Relaxed surfaces of MgTi4N5 (Immm)

Miller indices refer to the conventional cell with roughly a = 3.0 Å, b = 4.2 Å, c = 15.1 Å. A slab's termination, or an adsorbate's site, needn't be the most stable one. Unless it was free, the lattice is the bulk crystal's, which may come from another functional.

A (010) slab with C added as an adsorbate (CMg8N40Ti32), relaxed in RPBE with the first 40 atoms held:
81
Lattice="6.0683 0 0 0 15.198 0 0 0 21.1" pbc="T T F"
Mg 0 0 5.987
Mg 3.034 0 5.987
N 1.517 1.654 6.053
N 4.551 1.654 6.053
N 1.517 4.602 6.074
N 4.551 4.602 6.074
N 1.517 7.599 6.069
N 4.551 7.599 6.069
N 1.517 10.596 6.074
N 4.551 10.596 6.074
N 1.517 13.544 6.053
N 4.551 13.544 6.053
Ti 0 3.075 6.229
Ti 3.034 3.075 6.229
Ti 0 12.123 6.229
Ti 3.034 12.123 6.229
Ti 0 6.095 6.271
Ti 3.034 6.095 6.271
Ti 0 9.103 6.271
Ti 3.034 9.103 6.271
N 0 0 8.17
N 3.034 0 8.17
Ti 1.517 1.491 8.198
Ti 4.551 1.491 8.198
N 0 3.032 8.191
N 3.034 3.032 8.191
N 0 6.051 8.228
N 3.034 6.051 8.228
N 0 9.147 8.228
N 3.034 9.147 8.228
N 0 12.166 8.191
N 3.034 12.166 8.191
Ti 1.517 13.707 8.198
Ti 4.551 13.707 8.198
Ti 1.517 4.531 8.306
Ti 4.551 4.531 8.306
Mg 1.517 7.599 8.288
Mg 4.551 7.599 8.288
Ti 1.517 10.667 8.306
Ti 4.551 10.667 8.306
Mg 0 0 10.306
Mg 3.034 0.002 10.309
Ti 0 3.085 10.3
Ti 3.034 3.064 10.3
Ti 0 12.13 10.29
Ti 3.034 12.13 10.29
N 1.514 1.547 10.369
N 4.554 1.547 10.369
N 1.529 4.564 10.418
N 4.54 4.564 10.418
Ti 3.034 6.091 10.415
N 1.523 7.613 10.434
N 4.545 7.613 10.434
Ti 0 9.088 10.407
Ti 3.034 9.093 10.387
N 1.515 10.635 10.404
N 4.553 10.635 10.404
N 1.517 13.651 10.366
N 4.551 13.651 10.366
Ti 0 6.103 10.504
Ti 1.506 1.499 12.321
Ti 4.563 1.499 12.321
Ti 1.521 13.696 12.324
Ti 4.547 13.696 12.324
Ti 1.515 10.697 12.366
Ti 4.553 10.697 12.366
N 0 2.942 12.478
N 3.034 2.993 12.542
Ti 1.567 4.486 12.468
Ti 4.502 4.486 12.468
N 3.034 5.967 12.54
N 0 6.069 12.535
N 0 9.258 12.546
N 0 12.206 12.521
N 3.034 12.209 12.521
N 0 15.192 12.523
N 3.034 15.186 12.524
Mg 1.578 7.687 12.623
Mg 4.49 7.687 12.623
N 3.034 9.279 12.558
C 0 5.46 13.711
